Relaxed crystal structures

TaReSi (P-62m), relaxed in r2SCAN:
{"group": "P-62m", "cell": {"a": 6.83, "c": 3.283}, "sites": [["Ta", "3f", 0.4009, 0, 0], ["Re", "3g", 0.7404, 0, 0.5], ["Si", "1a", 0, 0, 0], ["Si", "2d", "1/3", "2/3", 0.5]]}
